Relaxed surfaces of HfTiN2 (R-3m)

Miller indices refer to the conventional cell with roughly a = 3.1 Å, c = 15.2 Å. A slab's termination, or an adsorbate's site, needn't be the most stable one. Unless it was free, the lattice is the bulk crystal's, which may come from another functional.

A (0001) slab (6 Hf, 12 N and 6 Ti atoms), relaxed in r2SCAN:
24
Lattice="3.1194 0 0 0 5.403 0 0 0 30.1065" pbc="T T F"
Ti 0 0.18 7.778
N 1.56 4.618 8.665
N 0 1.725 8.818
Hf 0 3.595 9.883
Hf 1.56 0.929 10.134
N 1.56 2.738 11.313
N 0 5.363 11.349
Ti 0 1.811 12.537
Ti 1.56 4.462 12.519
N 1.56 0.897 13.748
N 0 3.606 13.755
Hf 1.56 2.698 15.045
Hf 0 0.003 15.061
N 0 1.805 16.359
N 1.56 4.499 16.351
Ti 1.56 0.89 17.57
Ti 0 3.643 17.587
N 1.56 2.741 18.758
N 0 5.367 18.793
Hf 0 1.773 19.973
Hf 1.56 4.509 20.224
N 1.56 0.976 21.288
N 0 3.487 21.441
Ti 1.56 2.522 22.329

A (0001) slab with HfN2 beyond the crystal's formula (3 Hf, 6 N and 2 Ti atoms), relaxed in r2SCAN:
11
Lattice="3.1194 0 0 -1.5597 2.7015 0 0 0 27.6671" pbc="T T F"
N 0 0 7.703
Hf 0 1.801 8.535
N 1.56 0.9 10.194
Ti 0 0 11.284
N 0 1.801 12.518
Hf 1.56 0.9 13.834
N 0 0 15.149
Ti 0 1.801 16.383
N 1.56 0.9 17.473
Hf 0 0 19.132
N 0 1.801 19.964

A (0001) slab with Hf2N2 beyond the crystal's formula (6 Hf, 10 N and 4 Ti atoms), relaxed in r2SCAN:
20
Lattice="3.1194 0 0 0 5.403 0 0 0 27.6671" pbc="T T F"
N 0 0.05 7.728
Hf 1.56 4.518 8.63
Hf 0 1.733 8.822
N 1.56 0.875 10.104
N 0 3.621 10.113
Ti 1.56 2.749 11.323
Ti 0 5.361 11.303
N 0 1.803 12.525
N 1.56 4.495 12.535
Hf 1.56 0.901 13.824
Hf 0 3.602 13.843
N 0 0.007 15.132
N 1.56 2.699 15.142
Ti 0 1.754 16.344
Ti 1.56 4.544 16.364
N 1.56 0.882 17.554
N 0 3.627 17.563
Hf 1.56 2.769 18.845
Hf 0 5.388 19.037
N 1.56 4.452 19.939

A (0001) slab with Hf beyond the crystal's formula (3 Hf, 4 N and 2 Ti atoms), relaxed in r2SCAN:
9
Lattice="3.1194 0 0 -1.5597 2.7015 0 0 0 25.071" pbc="T T F"
Hf 0 0 7.552
N 0 1.801 8.834
Ti 1.56 0.9 9.977
N 0 0 11.252
Hf 0 1.801 12.535
N 1.56 0.9 13.819
Ti 0 0 15.094
N 0 1.801 16.237
Hf 1.56 0.9 17.519
